Relaxed structures: I4/mcm W2B(101) on Fm-3m TaN(100)

4 cells of W2B(101) on 8 of TaN(100), with [1-1-1] along [001]; the film is strained by −0.4% and −4.5% in the plane and +2.0% along its normal. The learned potential PET-MAD placed the film on the substrate, for up to three pairs of terminations. DFT then relaxed up to 6 Å on each side of the interface, with the rest of the substrate held and the rest of the film rigid, and the same atoms of each slab alone.

The interface (28 B, 48 N, 48 Ta and 56 W atoms), relaxed in r2SCAN+rVV10:
180
Lattice="3.1032 3.1032 0 -12.4126 12.4126 0 0 0 38.4" pbc="T T F"
N -0.277 3.003 6.731
N 2.826 3.003 6.731
N -3.381 6.106 6.731
N -0.277 6.106 6.731
N -6.484 9.209 6.731
N -3.381 9.209 6.731
N -9.587 12.312 6.731
N -6.484 12.312 6.731
Ta 1.272 1.448 7.093
Ta -1.831 4.551 7.093
Ta 1.272 4.551 7.093
Ta -4.934 7.654 7.093
Ta -1.831 7.654 7.093
Ta -8.037 10.757 7.093
Ta -4.934 10.757 7.093
Ta -8.037 13.86 7.093
Ta -0.238 3.025 9.018
Ta 2.865 3.025 9.018
Ta -3.341 6.128 9.018
Ta -0.238 6.128 9.018
Ta -6.444 9.231 9.018
Ta -3.341 9.231 9.018
Ta -9.547 12.334 9.018
Ta -6.444 12.334 9.018
N 1.314 1.476 9.269
N -1.789 4.58 9.269
N 1.314 4.579 9.269
N -4.892 7.683 9.269
N -1.789 7.683 9.269
N -7.995 10.786 9.269
N -4.892 10.786 9.269
N -7.995 13.889 9.269
N -0.301 3.011 11.273
N 2.802 3.011 11.273
N -3.404 6.114 11.273
N -0.301 6.114 11.273
N -6.507 9.217 11.273
N -3.404 9.217 11.273
N -9.61 12.32 11.273
N -6.507 12.32 11.273
Ta 1.259 1.462 11.484
Ta -1.844 4.565 11.484
Ta 1.259 4.565 11.484
Ta -4.947 7.668 11.484
Ta -1.844 7.668 11.484
Ta -8.05 10.771 11.484
Ta -4.947 10.771 11.484
Ta -8.05 13.874 11.484
Ta -0.159 2.978 13.483
Ta 2.766 3.196 13.467
Ta -3.241 5.938 13.484
N -1.958 7.749 13.541
Ta -6.358 9.103 13.511
N -7.911 10.677 13.521
N -5.091 10.944 13.54
Ta -6.631 12.511 13.455
N -4.801 7.462 13.621
Ta -3.519 9.285 13.557
Ta -9.529 12.354 13.594
N -8.166 14.09 13.593
N -1.689 4.42 13.688
Ta -0.293 6.134 13.707
N 1.369 1.49 13.814
N 1.26 4.657 13.85
Ta -1.759 7.531 15.628
Ta -4.853 10.65 15.621
Ta -8.142 10.885 15.584
N -6.416 12.292 15.627
N -0.238 3.077 15.742
Ta -5.095 7.627 15.702
N -6.55 9.251 15.703
Ta -7.914 13.953 15.711
N 2.921 3.087 15.797
N -3.44 6.102 15.796
N -3.398 9.041 15.795
N -9.552 12.507 15.809
Ta -1.802 4.558 15.867
N -0.173 6.037 16.015
Ta 1.294 1.624 16.174
Ta 1.427 4.528 16.375
N -1.965 7.689 17.699
N -4.97 10.579 17.727
N -7.944 10.751 17.655
N -10.821 10.82 17.782
Ta -6.39 12.236 17.814
N -1.842 4.611 17.993
N -5.198 7.563 17.95
Ta -3.541 6.129 18.107
Ta -12.122 12.327 18.222
N -10.479 13.812 18.178
N 1.059 4.803 18.349
Ta -3.574 9.015 18.261
Ta -6.638 9.16 18.266
Ta -0.469 6.325 18.351
Ta 0.016 2.777 18.698
Ta -9.167 12.181 18.71
W -1.91 4.742 20.11
W -5.516 7.175 20.182
W 2.062 2.076 20.295
B 0.023 1.042 20.412
W -6.335 12.414 20.411
W 1 4.921 20.477
B -0.582 6.608 20.704
W -2.782 7.315 20.66
B -4.296 9.088 20.702
B -8.336 11.263 20.767
W -6.681 9.687 20.86
W -10.66 11.907 20.944
W -0.089 2.959 21.933
B -2.341 3.603 22.118
W -3.92 5.384 22.082
W -8.603 13.04 22.136
B -3.046 9.134 22.169
W -4.667 10.804 22.152
B -6.929 11.418 22.444
B -10.773 13.759 22.493
W 2.731 3.347 22.624
W -1.125 5.558 22.632
W -4.943 7.959 22.695
W -8.875 10.28 22.777
W 1.139 5.03 23.86
W -2.679 7.35 23.876
W -6.573 9.666 23.948
W -10.533 11.979 23.964
B -0.778 3.864 24.232
B -9.397 13.95 24.183
B -4.609 6.194 24.284
B -5.408 11.609 24.296
W 0.835 2.241 24.483
W -2.99 4.526 24.47
W -6.84 6.848 24.503
W -7.666 12.309 24.537
W -0.214 0.217 25.777
W -0.99 5.647 25.777
W -4.869 7.975 25.777
W -8.748 10.302 25.777
B 0.688 4.009 26.066
B -3.191 6.336 26.066
B -7.07 8.664 26.066
B -10.949 10.991 26.066
W -1.258 2.865 26.363
W -5.137 5.192 26.363
W -5.913 10.623 26.363
W -9.792 12.95 26.363
W 0.995 2.226 27.604
W -2.884 4.553 27.604
W -6.763 6.881 27.604
W -7.538 12.311 27.604
B -0.949 1.07 27.93
B -1.725 6.5 27.93
B -5.604 8.828 27.93
B -9.483 11.155 27.93
W -0.065 4.846 28.188
W -3.944 7.173 28.188
W -7.823 9.501 28.188
W -11.702 11.828 28.188
W -1.162 2.864 29.452
W -5.041 5.191 29.452
W -5.817 10.621 29.452
W -9.695 12.949 29.452
B 0.495 1.204 29.65
B -3.384 3.531 29.65
B -4.16 8.962 29.65
B -8.038 11.289 29.65
W 1.639 3.189 30.112
W -2.24 5.517 30.112
W -6.119 7.844 30.112
W -9.998 10.172 30.112
W 0.014 4.919 31.296
W -3.865 7.247 31.296
W -7.743 9.574 31.296
W -11.622 11.902 31.296
B -1.904 3.719 31.618
B -5.783 6.047 31.618
B -6.559 11.477 31.618
B -10.438 13.805 31.618
W -0.245 2.163 31.714
W -4.124 4.49 31.714
W -4.9 9.921 31.714
W -8.779 12.248 31.714

The strained slab of I4/mcm W2B(101) alone (28 B and 56 W atoms), relaxed in r2SCAN+rVV10:
84
Lattice="3.1032 3.1032 0 -12.4126 12.4126 0 0 0 25.6" pbc="T T F"
B 0.072 1.203 7.248
W 2.102 2.358 7.172
W -1.777 4.685 7.172
B -0.704 6.634 7.247
W -5.655 7.013 7.171
B -4.583 8.962 7.249
B -8.462 11.288 7.247
W -6.432 12.443 7.172
W 1.008 5.077 7.582
W -2.871 7.404 7.582
W -6.75 9.731 7.582
W -10.629 12.059 7.582
W -0.04 3.006 8.761
W -3.919 5.333 8.761
W -4.695 10.764 8.761
W -8.573 13.091 8.761
B -2.247 3.675 9.198
B -3.024 9.105 9.196
B -6.901 11.432 9.198
B -10.781 13.76 9.197
W 2.753 3.328 9.43
W -1.125 5.656 9.43
W -5.005 7.982 9.43
W -8.883 10.31 9.43
W 1.136 5.004 10.666
W -2.742 7.332 10.666
W -6.621 9.659 10.666
W -10.5 11.987 10.666
B -0.825 3.866 10.944
B -4.703 6.193 10.945
B -5.48 11.624 10.944
B -9.358 13.951 10.944
W 0.849 2.239 11.248
W -3.029 4.566 11.248
W -3.805 9.997 11.248
W -7.684 12.324 11.248
W 2.872 3.328 12.519
W -1.007 5.655 12.519
W -4.886 7.983 12.519
W -8.765 10.31 12.519
B 0.671 4.017 12.808
B -3.208 6.344 12.808
B -7.087 8.672 12.808
B -10.966 10.999 12.808
W -1.275 2.873 13.105
W -5.154 5.2 13.105
W -5.93 10.631 13.105
W -9.809 12.958 13.105
W 0.978 2.234 14.347
W -2.901 4.561 14.347
W -6.78 6.889 14.347
W -7.556 12.319 14.347
B -0.966 1.078 14.672
B -1.742 6.508 14.672
B -5.621 8.836 14.672
B -9.5 11.163 14.672
W -0.082 4.854 14.931
W -3.961 7.181 14.931
W -7.84 9.509 14.931
W -11.719 11.836 14.931
W -1.179 2.872 16.194
W -5.058 5.199 16.194
W -5.834 10.629 16.194
W -9.713 12.957 16.194
B 0.478 1.212 16.392
B -3.401 3.539 16.392
B -4.177 8.97 16.392
B -8.056 11.297 16.392
W 1.622 3.197 16.855
W -2.257 5.525 16.855
W -6.136 7.852 16.855
W -10.015 10.179 16.855
W -0.003 4.927 18.038
W -3.882 7.255 18.038
W -7.761 9.582 18.038
W -11.639 11.909 18.038
B -1.921 3.727 18.36
B -5.8 6.055 18.36
B -6.576 11.485 18.36
B -10.455 13.812 18.36
W -0.262 2.171 18.456
W -4.141 4.498 18.456
W -4.917 9.928 18.456
W -8.796 12.256 18.456
